Relaxed surfaces of NiTe2 (Pa-3)

Miller indices refer to the conventional cell with roughly a = 6.4 Å. A slab's termination, or an adsorbate's site, needn't be the most stable one. Unless it was free, the lattice is the bulk crystal's, which may come from another functional.

A (210) slab (16 Ni and 32 Te atoms, net moment 0.2 μB), relaxed in r2SCAN:
48
Lattice="6.4514 0 0 0 14.5147 0 0 0 25.8271" pbc="T T F"
Te 4.745 1.33 8.241
Te 3.691 12.502 8.18
Te 6.379 5.209 8.291
Te 5.36 9.094 8.259
Te 1.363 0.529 8.416
Ni 5.872 13.543 8.714
Te 2.434 4.032 8.859
Te 2.268 7.839 8.912
Ni 0.256 2.736 8.969
Ni 3.099 10.191 8.963
Te 0.637 11.239 9
Ni 3.311 14.39 10.043
Ni 6.38 7.224 10.087
Te 3.956 6.847 11.049
Te 5.58 3.179 11.17
Te 5.588 13.944 11.197
Te 4.011 10.428 11.281
Ni 3.144 4.329 11.397
Ni 6.396 11.48 11.548
Te 2.372 1.745 11.663
Te 2.314 12.72 11.846
Te 0.761 5.458 11.941
Te 0.732 8.998 11.895
Ni 6.398 1.399 12.855
Ni 3.172 8.658 12.973
Te 3.957 1.058 13.933
Te 3.987 4.599 13.886
Te 5.54 11.852 13.981
Te 5.598 8.312 14.164
Ni 3.17 13.092 14.279
Ni 6.37 5.727 14.43
Te 0.785 14.143 14.546
Te 2.362 10.627 14.63
Te 2.354 6.878 14.657
Te 0.73 3.21 14.778
Ni 3.154 2.833 15.741
Ni 0.085 10.181 15.784
Te 3.863 13.332 16.827
Te 5.493 2.218 16.916
Ni 3.481 7.321 16.858
Ni 6.324 14.381 16.864
Te 5.66 6.025 16.968
Ni 2.647 11.028 17.113
Te 4.588 9.528 17.412
Te 3.153 4.847 17.536
Te 2.134 0.963 17.569
Te 1.52 8.726 17.586
Te 0.466 12.069 17.647

A (100) slab (8 Ni and 16 Te atoms), relaxed in r2SCAN:
24
Lattice="6.4514 0 0 0 6.4994 0 0 0 25.5962" pbc="T T F"
Te 0.95 4.166 7.115
Te 4.175 5.584 7.115
Ni 3.219 3.357 8.123
Ni 6.444 6.392 8.123
Te 2.428 0.843 8.554
Te 5.655 2.407 8.554
Te 2.372 4.067 10.398
Te 5.598 5.682 10.398
Ni 3.172 0.017 11.141
Ni 6.398 3.232 11.14
Te 0.763 0.828 11.996
Te 3.989 2.422 11.996
Te 0.763 4.078 13.6
Te 3.989 5.672 13.6
Ni 3.172 3.267 14.456
Ni 6.397 6.482 14.456
Te 2.372 0.817 15.198
Te 5.598 2.433 15.198
Te 2.429 4.092 17.042
Te 5.654 5.657 17.042
Ni 3.219 0.107 17.473
Ni 6.445 3.142 17.473
Te 0.95 0.916 18.481
Te 4.176 2.334 18.481

A (310) slab (24 Ni and 48 Te atoms, net moment 0.9 μB), relaxed in r2SCAN with the first 30 atoms held:
72
Lattice="6.4514 0 0 0 20.54 0 0 0 27.0438" pbc="T T F"
Te 0.821 4.09 11.241
Te 4.046 9.187 11.217
Te 0.821 7.672 11.719
Ni 0 10.231 11.74
Ni 0 20.501 11.74
Te 5.631 12.79 11.761
Te 5.631 16.372 12.239
Te 2.405 11.275 12.263
Te 2.405 14.857 12.741
Ni 3.226 7.146 12.762
Ni 3.226 17.416 12.762
Te 4.046 19.975 12.783
Te 4.046 3.017 13.26
Te 0.821 18.46 13.284
Te 0.821 1.502 13.762
Ni 0 4.061 13.783
Te 5.631 6.62 13.804
Ni 0 14.331 13.783
Te 2.405 5.105 14.306
Te 5.631 10.202 14.282
Ni 3.226 0.976 14.805
Te 2.405 8.687 14.784
Ni 3.226 11.246 14.805
Te 4.046 13.805 14.826
Te 0.821 12.29 15.328
Te 4.046 17.387 15.304
Te 5.631 0.45 15.848
Ni 0 8.161 15.827
Te 0.821 15.872 15.806
Ni 0 18.431 15.827
Te 4.264 0.762 7.298
Te 1.052 19.986 7.637
Te 5.987 4.241 7.705
Ni 0.145 1.768 8.017
Te 2.432 2.903 8.052
Te 5.398 8.093 8.219
Te 2.253 6.718 8.62
Te 3.691 11.571 8.742
Ni 3.271 19.511 8.861
Ni 3.053 9.087 8.954
Te 0.746 10.168 9.053
Te 4.189 15.283 9.129
Te 5.663 18.806 9.528
Ni 6.374 6.044 9.703
Te 0.817 13.94 9.662
Ni 6.425 16.362 9.859
Te 2.414 17.342 10.007
Te 5.594 1.963 10.31
Te 3.977 5.56 10.624
Ni 3.16 3.007 10.699
Ni 3.226 13.289 10.742
Te 2.383 0.461 10.763
Te 2.385 19.473 16.239
Te 5.775 3.948 16.476
Ni 3.417 4.972 16.664
Ni 3.145 15.343 16.826
Te 2.504 2.573 17.039
Ni 2.61 8.767 17.286
Te 3.749 11.113 17.348
Te 1.444 6.405 17.448
Te 4.518 7.194 17.372
Ni 6.131 12.178 17.571
Ni 0.106 1.787 17.736
Te 0.395 9.76 17.93
Te 5.115 14.394 18.339
Ni 0.59 15.966 18.273
Te 1.768 13.488 18.369
Te 5.798 18.345 18.395
Ni 3.376 19.463 18.547
Te 4.323 1.259 18.923
Te 2.74 16.994 18.966
Te 1.077 20.486 19.299

A (210) slab (16 Ni and 32 Te atoms, net moment 0.4 μB), relaxed in r2SCAN with the first 20 atoms held:
48
Lattice="6.4514 0 0 0 14.5147 0 0 0 24.7518" pbc="T T F"
Te 4.046 1.766 11.097
Te 5.631 5.41 11.128
Te 5.631 9.023 11.097
Te 4.046 12.667 11.128
Ni 0 2.873 11.468
Ni 3.226 10.131 11.468
Te 0.821 0.337 11.807
Te 2.405 3.981 11.838
Te 2.405 7.594 11.807
Te 0.821 11.238 11.838
Ni 0 7.22 12.914
Ni 3.226 14.478 12.914
Te 5.631 3.203 13.989
Te 4.046 6.847 14.02
Te 4.046 10.46 13.989
Te 5.631 14.104 14.02
Ni 3.226 4.31 14.359
Ni 0 11.567 14.359
Te 2.405 1.773 14.699
Te 0.821 9.031 14.699
Te 4.913 0.13 8.228
Te 3.688 3.977 8.211
Te 4.764 7.388 8.228
Te 5.989 11.234 8.211
Te 1.4 6.605 8.398
Te 1.826 13.862 8.398
Ni 5.916 5.071 8.678
Ni 3.761 12.329 8.678
Ni 2.906 1.635 8.862
Te 0.537 2.73 8.934
Ni 0.32 8.892 8.862
Te 2.689 9.988 8.934
Ni 3.291 5.805 10.085
Ni 6.386 13.063 10.085
Te 0.866 5.43 14.595
Te 2.36 12.688 14.595
Ni 0.043 1.44 15.733
Ni 3.182 8.697 15.733
Te 4.165 0.935 16.886
Ni 6.327 5.82 16.855
Te 5.512 8.192 16.886
Ni 3.35 13.078 16.855
Te 4.014 4.735 16.977
Te 5.663 11.993 16.977
Te 0.504 3.414 17.478
Te 2.2 6.909 17.502
Te 2.722 10.671 17.478
Te 1.025 14.167 17.502

A (320) slab (24 Ni and 48 Te atoms, net moment 1.1 μB), relaxed in r2SCAN:
72
Lattice="6.4514 0 0 0 23.3882 0 0 0 25.9252" pbc="T T F"
Te 3.089 4.316 7.719
Te 4.9 0.314 7.943
Te 1.851 22.916 8.208
Te 0.65 3.037 8.323
Te 5.994 20.33 8.252
Ni 2.9 1.818 8.497
Te 4.362 16.922 8.713
Ni 3.809 21.449 8.658
Te 3.659 13.047 9.233
Te 2.613 19.159 9.175
Ni 0.166 18.085 9.257
Te 1.046 15.718 9.433
Ni 3.365 6.025 9.494
Te 5.507 9.52 9.66
Ni 6.362 22.409 9.897
Te 5.764 6.053 10.008
Te 0.968 11.755 9.98
Ni 3.261 10.63 10.173
Te 2.414 8.201 10.369
Te 4.107 2.366 10.647
Ni 3.363 15.263 10.731
Ni 0.014 3.531 10.8
Te 4.092 22.091 11.085
Te 2.371 4.656 11.238
Te 0.856 1.051 11.316
Te 5.687 18.602 11.53
Ni 6.426 8.049 11.64
Te 5.772 14.992 11.685
Ni 3.3 19.685 11.688
Te 0.931 20.959 11.861
Te 2.504 17.259 12.27
Te 4.137 11.369 12.404
Ni 0.135 12.554 12.377
Ni 3.313 0.835 12.528
Te 4.033 7.812 12.807
Te 2.458 13.734 12.756
Te 0.807 10.089 13.119
Te 5.683 4.167 13.169
Ni 0.087 17.066 13.397
Ni 3.36 5.347 13.548
Te 0.911 6.532 13.522
Te 5.729 0.642 13.655
Te 4.156 20.33 14.064
Te 2.546 2.909 14.24
Ni 0.074 21.604 14.237
Ni 3.2 9.852 14.285
Te 2.462 22.687 14.395
Te 4.082 16.85 14.609
Te 5.597 13.244 14.687
Te 0.866 19.198 14.84
Ni 3.24 14.37 15.125
Ni 0.137 2.638 15.194
Te 0.881 15.535 15.278
Te 5.639 9.699 15.556
Ni 0.035 7.271 15.752
Te 4.194 6.146 15.945
Te 2.538 11.848 15.917
Ni 3.136 18.88 16.028
Te 2.282 8.381 16.265
Ni 0.139 11.876 16.432
Te 4.272 2.183 16.492
Te 0.433 4.854 16.692
Te 5.839 22.13 16.75
Ni 3.392 23.204 16.669
Te 1.136 0.979 17.213
Ni 0.584 19.84 17.267
Ni 6.126 16.083 17.428
Te 3.876 14.864 17.603
Te 5.077 18.373 17.718
Te 2.768 20.959 17.674
Te 1.674 17.587 17.982
Te 6.314 13.584 18.206

A (310) slab (24 Ni and 48 Te atoms, net moment 0.5 μB), relaxed in r2SCAN:
72
Lattice="6.4514 0 0 0 20.54 0 0 0 28.5883" pbc="T T F"
Te 4.287 0.833 7.408
Te 1.061 20.095 7.72
Te 6.216 4.407 8.002
Ni 0.17 1.858 8.174
Te 2.458 3.003 8.247
Ni 3.283 19.566 8.934
Te 4.17 15.285 9.152
Te 0.898 13.922 9.585
Te 5.664 18.827 9.586
Ni 6.421 16.345 9.875
Te 2.417 17.376 10.018
Ni 6.272 5.719 10.122
Te 5.541 1.915 10.453
Te 3.843 5.59 10.672
Ni 3.181 13.483 10.784
Te 2.352 0.463 10.855
Ni 3.145 2.978 10.87
Te 4.067 9.118 11.137
Te 0.813 3.967 11.504
Te 5.606 12.697 11.495
Te 0.748 7.618 11.603
Ni 6.374 20.446 11.84
Ni 6.315 10.152 11.864
Te 2.348 11.191 12.035
Te 5.579 16.376 12.259
Te 2.34 14.876 12.713
Ni 3.157 17.403 12.722
Ni 3.216 7.133 12.77
Te 3.988 19.939 12.868
Te 0.761 18.454 13.29
Te 4.028 3.003 13.359
Ni 6.395 14.3 13.689
Te 5.646 6.625 13.831
Te 0.781 1.494 13.873
Ni 6.405 4.047 13.975
Te 2.362 5.136 14.315
Te 5.587 10.17 14.273
Ni 3.179 11.26 14.613
Te 4.006 13.813 14.715
Te 2.421 8.682 14.758
Ni 3.169 1.007 14.9
Te 0.802 12.304 15.229
Te 3.987 17.393 15.298
Te 0.763 15.907 15.721
Ni 6.442 8.174 15.818
Te 5.565 0.431 15.875
Ni 6.382 18.444 15.866
Te 2.354 19.471 16.329
Te 5.574 4.116 16.553
Ni 3.089 5.155 16.724
Ni 3.148 15.401 16.748
Te 3.974 7.689 16.985
Te 2.38 2.61 17.093
Te 4.038 11.34 17.084
Te 0.842 6.189 17.451
Ni 6.371 12.329 17.718
Te 5.577 14.844 17.734
Ni 6.407 1.824 17.804
Te 0.617 9.717 17.917
Te 2.315 13.392 18.135
Ni 3.046 9.588 18.467
Te 5.643 18.471 18.571
Ni 3.195 19.501 18.714
Te 4.124 1.385 19.003
Te 2.438 17.02 19.003
Te 0.944 0.022 19.436
Ni 0.058 16.281 19.655
Te 5.684 12.304 20.341
Ni 3.395 13.449 20.414
Te 2.99 10.9 20.586
Te 4.286 15.752 20.869
Te 1.061 14.474 21.18

A (301) slab (24 Ni and 48 Te atoms), relaxed in r2SCAN:
72
Lattice="6.4994 0 0 0 20.4033 0 0 0 26.5357" pbc="T T F"
Te 2.206 19.533 7.364
Te 1.002 10.488 7.71
Te 6.234 5.939 7.753
Te 0.988 2.358 8.129
Te 4.218 17.587 8.124
Ni 6.338 8.338 8.222
Ni 0.006 18.61 8.251
Te 3.899 8.78 8.574
Te 2.31 13.59 8.682
Ni 3.063 1.078 8.854
Te 5.558 0.339 8.961
Te 2.43 5.323 9.036
Ni 3.131 11.204 8.994
Te 5.628 11.791 9.512
Te 0.864 16.647 9.567
Ni 0.102 4.258 9.762
Ni 0.071 14.16 9.888
Te 4.057 3.141 10.116
Te 0.777 8.269 10.443
Te 4.137 14.725 10.586
Ni 3.332 17.322 10.628
Ni 3.177 7.256 10.739
Te 2.385 19.88 10.683
Te 5.601 6.114 11.329
Te 2.408 11.243 11.415
Ni 6.454 0.045 11.61
Te 0.788 2.625 11.655
Te 5.737 17.83 11.658
Ni 6.47 10.248 11.876
Te 0.873 14.278 12.317
Te 4.073 9.147 12.351
Te 4.055 0.524 12.692
Ni 3.22 3.08 12.667
Te 2.417 5.626 12.738
Ni 3.291 13.254 12.813
Te 2.435 17.333 13.167
Te 5.685 12.237 13.369
Ni 0.041 16.316 13.723
Te 5.666 3.541 13.797
Te 0.805 8.643 13.843
Ni 6.469 6.087 13.868
Te 0.823 0.02 14.184
Te 4.123 15.292 14.218
Ni 3.221 19.322 14.659
Te 4.037 6.542 14.88
Ni 3.204 9.122 14.925
Te 2.487 11.74 14.878
Te 5.658 18.327 15.12
Te 2.351 3.053 15.206
Ni 6.426 1.91 15.797
Te 5.635 9.691 15.852
Ni 0.082 12.248 15.908
Te 0.887 14.845 15.95
Te 4.027 0.898 16.092
Te 0.808 6.026 16.419
Ni 3.32 15.411 16.647
Ni 3.352 4.908 16.774
Te 4.113 12.923 16.969
Te 2.379 17.779 17.024
Te 5.68 3.843 17.499
Ni 6.381 18.366 17.542
Te 2.309 8.828 17.574
Ni 6.313 8.089 17.682
Te 5.56 15.98 17.853
Te 0.65 0.387 17.962
Ni 3.089 0.828 18.314
Ni 3.256 10.96 18.285
Te 4.238 6.808 18.407
Te 0.968 11.982 18.411
Te 2.984 3.227 18.783
Te 4.252 19.082 18.826
Te 5.455 10.037 19.172

A (110) slab (12 Ni and 24 Te atoms, net moment 0.5 μB), relaxed in r2SCAN with the first 12 atoms held:
36
Lattice="6.4514 0 0 0 9.1623 0 0 0 26.8825" pbc="T T F"
Te 2.405 4.528 11.711
Te 5.631 2.241 11.756
Te 2.405 1.109 12.881
Ni 0 4.523 12.879
Te 4.046 7.936 12.877
Ni 0 9.104 12.879
Te 4.046 4.517 14.047
Te 0.821 6.804 14.002
Te 5.631 1.05 15.167
Ni 3.226 2.217 15.169
Te 0.821 3.385 15.171
Ni 3.226 6.799 15.169
Te 1.564 8.478 6.953
Te 5.769 6.82 7.224
Te 4.193 3.419 8.305
Te 2.398 5.599 8.348
Ni 0.013 4.669 8.593
Ni 6.311 8.989 8.64
Te 0.807 2.239 9.314
Te 3.93 9.108 9.375
Ni 3.286 2.227 10.573
Ni 3.185 6.844 10.639
Te 5.58 5.683 10.726
Te 0.817 8.004 10.733
Te 2.432 9.147 16.16
Te 5.616 6.821 16.48
Te 3.981 3.159 17.435
Ni 0 4.491 17.364
Te 2.383 5.553 17.375
Ni 0.183 9.137 17.43
Ni 2.735 1.17 18.414
Te 0.589 2.333 18.682
Ni 3.707 6.956 18.87
Te 4.755 0.001 19.253
Te 1.628 8.231 19.46
Te 5.577 5.533 19.553

A (302) slab (24 Ni and 48 Te atoms), relaxed in r2SCAN:
72
Lattice="6.4994 0 0 0 23.2682 0 0 0 25.0034" pbc="T T F"
Te 1.676 3.085 7.349
Te 1.603 14.351 7.687
Te 1.134 9.086 7.967
Te 2.141 20.683 7.956
Te 3.926 1.183 8.121
Te 5.815 12.796 8.2
Te 5.623 7.036 8.258
Te 4.15 18.642 8.283
Ni 6.204 2.089 8.371
Ni 3.324 8.008 8.613
Ni 6.445 19.614 8.611
Ni 3.326 3.456 9.183
Ni 6.373 15.076 9.281
Te 2.436 5.827 9.438
Te 0.796 17.442 9.497
Te 2.61 12.002 9.56
Te 0.744 0.323 9.68
Ni 0.192 10.838 9.836
Ni 3.136 22.44 9.827
Te 4.01 15.415 9.933
Te 5.536 21.356 10.043
Te 5.632 3.792 10.05
Te 4.236 9.721 10.097
Ni 6.447 6.273 10.644
Ni 3.359 17.873 10.687
Te 0.855 8.756 11.354
Te 2.447 20.358 11.353
Te 2.385 2.922 11.464
Ni 6.476 1.793 11.648
Ni 3.278 13.438 11.588
Te 0.866 14.551 11.555
Te 4.032 6.459 11.824
Te 4.056 0.618 11.932
Te 5.731 12.257 11.923
Te 5.748 18.07 11.857
Ni 3.275 8.937 12.511
Ni 0.025 20.574 12.492
Te 0.805 5.624 13.071
Te 2.499 11.441 13.145
Te 2.481 17.254 13.079
Te 0.782 23.052 13.18
Ni 3.226 4.449 13.356
Te 4.116 14.96 13.447
Ni 0.028 16.073 13.414
Te 5.635 3.321 13.54
Te 5.696 9.153 13.65
Te 4.105 20.755 13.649
Ni 0.109 11.638 14.315
Ni 3.197 23.237 14.36
Te 0.986 19.79 14.905
Te 2.382 2.45 14.953
Te 2.286 8.155 14.96
Te 0.76 14.096 15.068
Ni 6.386 7.071 15.176
Ni 3.442 18.672 15.166
Te 3.993 5.92 15.324
Te 5.859 17.508 15.441
Te 4.046 12.069 15.505
Te 5.686 0.415 15.566
Ni 3.123 14.434 15.72
Ni 0.076 2.786 15.821
Ni 3.195 9.897 16.391
Ni 0.074 21.501 16.39
Ni 2.953 4.153 16.632
Te 0.901 10.869 16.719
Te 2.373 22.473 16.746
Te 2.565 16.714 16.802
Te 0.675 5.06 16.882
Te 5.391 8.828 17.047
Te 4.383 20.423 17.035
Te 4.852 15.16 17.314
Te 4.924 3.156 17.653

A (211) slab (16 Ni and 32 Te atoms, net moment 1.5 μB), relaxed in r2SCAN with the first 20 atoms held:
48
Lattice="9.1577 0 0 0.0679 11.2056 0 0 0 24.8153" pbc="T T F"
Te 5.778 9.8 10.443
Te 2.264 0.424 11.086
Te 2.281 3.278 11.091
Te 4.588 6.06 11.062
Ni 2.306 7.454 11.088
Ni 6.885 7.454 11.088
Te 9.183 8.848 11.114
Te 7.993 5.108 11.734
Te 5.686 2.326 11.762
Ni 4.613 11.186 12.408
Ni 9.192 11.186 12.408
Te 1.165 6.058 13.081
Te 3.471 8.839 13.053
Te 9.132 2.318 13.701
Ni 2.272 3.712 13.727
Ni 6.851 3.712 13.727
Te 6.877 7.887 13.725
Te 6.894 10.742 13.729
Te 4.57 5.106 13.753
Te 3.38 1.366 14.373
Te 3.577 3.989 7.601
Te 1.24 2.402 7.776
Te 9.142 10.406 7.797
Te 4.689 1.202 8.313
Te 7.053 4.328 8.411
Ni 2.198 0.208 8.591
Te 7.176 7.152 8.554
Ni 0.389 8.119 8.739
Ni 6.908 0.056 8.853
Te 2.903 8.949 8.857
Te 1.382 5.896 9.107
Ni 4.66 3.58 9.822
Ni 0.036 3.72 9.797
Te 8.091 1.423 10.5
Te 1.088 9.707 14.289
Ni 9.093 7.412 15.031
Ni 4.52 7.629 15.033
Te 5.835 2.069 15.756
Te 7.915 5.018 15.828
Ni 2.277 11.057 15.97
Ni 5.416 4.509 16.095
Ni 6.823 10.887 16.23
Te 2.809 4.229 16.343
Te 2.244 6.981 16.373
Te 4.478 9.886 16.513
Te 9.126 0.309 17.072
Te 8.014 8.8 17.087
Te 5.604 6.741 17.153

A (100) slab (8 Ni and 16 Te atoms), relaxed in r2SCAN:
24
Lattice="6.4514 0 0 0 6.4994 0 0 0 27.176" pbc="T T F"
Te 6.299 2.325 8.104
Te 3.138 1.064 8.186
Ni 4.122 3.211 9.035
Te 1.888 4.327 9.166
Te 5.137 5.48 9.359
Ni 3.162 0.11 10.533
Ni 0.001 3.109 10.526
Te 0.842 0.792 11.25
Te 4.119 2.348 11.371
Te 0.825 4.073 12.72
Te 4.033 5.636 12.728
Ni 0.035 0.022 13.58
Ni 3.193 3.27 13.596
Te 5.646 2.388 14.449
Te 2.404 0.822 14.458
Te 5.56 5.604 15.805
Te 2.387 4.038 15.926
Ni 0.066 3.365 16.64
Ni 3.228 6.353 16.65
Te 4.554 2.238 17.83
Te 1.349 1.072 18.017
Ni 5.561 6.463 18.144
Te 0.094 4.312 18.989
Te 3.383 5.579 19.074
